Relaxed crystal structures

HgCd(SCN)4 (I-4), relaxed in r2SCAN:
{"group": "I-4", "cell": {"a": 11.63, "c": 4.233}, "sites": [["Hg", "2a", 0, 0, 0], ["Cd", "2c", 0, 0.5, 0.25], ["C", "8g", 0.0828, 0.2635, 0.865], ["N", "8g", 0.0512, 0.349, 0.9796], ["S", "8g", 0.1294, 0.1457, 0.6968]]}

HgZn(SCN)4 (I-4), relaxed in r2SCAN:
{"group": "I-4", "cell": {"a": 11.129, "c": 4.592}, "sites": [["Hg", "2a", 0, 0, 0], ["Zn", "2c", 0, 0.5, 0.25], ["C", "8g", 0.0743, 0.2764, 0.8868], ["N", "8g", 0.0447, 0.3617, 0.0148], ["S", "8g", 0.1183, 0.1587, 0.7016]]}

BaHg(SCN)4 (I-4), relaxed in r2SCAN:
{"group": "I-4", "cell": {"a": 11.959, "c": 3.993}, "sites": [["Hg", "2a", 0, 0, 0], ["Ba", "2c", 0, 0.5, 0.25], ["C", "8g", 0.1026, 0.2439, 0.7523], ["N", "8g", 0.0651, 0.3343, 0.7717], ["S", "8g", 0.1568, 0.119, 0.7143]]}

SrHg(SCN)4 (I222), relaxed in r2SCAN:
{"group": "I222", "cell": {"a": 8.415, "b": 6.439, "c": 11.33}, "sites": [["Hg", "2a", 0, 0, 0], ["Sr", "2b", 0.5, 0, 0], ["S", "8k", 0.1957, 0.2667, 0.09], ["C", "8k", 0.154, 0.2651, 0.232], ["N", "8k", 0.1255, 0.279, 0.3326]]}

HgCd(SCN)4 (I222), relaxed in r2SCAN:
{"group": "I222", "cell": {"a": 9.499, "b": 6.222, "c": 10.578}, "sites": [["Hg", "2a", 0, 0, 0], ["Cd", "2b", 0.5, 0, 0], ["S", "8k", 0.1825, 0.249, 0.1076], ["C", "8k", 0.1276, 0.2632, 0.2539], ["N", "8k", 0.0947, 0.2823, 0.3599]]}

MgHg(SCN)4 (I-4), relaxed in r2SCAN:
{"group": "I-4", "cell": {"a": 11.347, "c": 4.429}, "sites": [["Mg", "2a", 0, 0, 0], ["Hg", "2c", 0, 0.5, 0.25], ["C", "8g", 0.0779, 0.2289, 0.3693], ["N", "8g", 0.0479, 0.1434, 0.2446], ["S", "8g", 0.1229, 0.3464, 0.5497]]}

HgSCN (Pnnm), relaxed in r2SCAN:
{"group": "Pnnm", "cell": {"a": 7.912, "b": 11.095, "c": 4.084}, "sites": [["Hg", "4g", 0.1386, 0.0636, 0], ["S", "4g", 0.3784, 0.2085, 0], ["C", "4g", 0.2721, 0.3359, 0], ["N", "4g", 0.2113, 0.4324, 0]]}

MgHg(SCN)4 (P-1), relaxed in r2SCAN:
{"group": "P-1", "cell": {"a": 5.397, "b": 7.999, "c": 7.514, "alpha": 60.04, "beta": 78.25, "gamma": 71.72}, "sites": [["Mg", "1a", 0, 0, 0], ["Hg", "1c", 0, 0.5, 0], ["S", "2i", 0.2764, 0.789, 0.3418], ["C", "2i", 0.5608, 0.7848, 0.2209], ["N", "2i", 0.7681, 0.7863, 0.1318], ["S", "2i", 0.2544, 0.3392, 0.2961], ["C", "2i", 0.5242, 0.2338, 0.2031], ["N", "2i", 0.7216, 0.1628, 0.1412]]}

PbHg(SCN)4 (I222), relaxed in r2SCAN:
{"group": "I222", "cell": {"a": 8.065, "b": 6.466, "c": 11.355}, "sites": [["Hg", "2a", 0, 0, 0], ["Pb", "2b", 0.5, 0, 0], ["S", "8k", 0.1995, 0.2721, 0.0895], ["C", "8k", 0.1625, 0.2639, 0.2322], ["N", "8k", 0.139, 0.271, 0.3337]]}
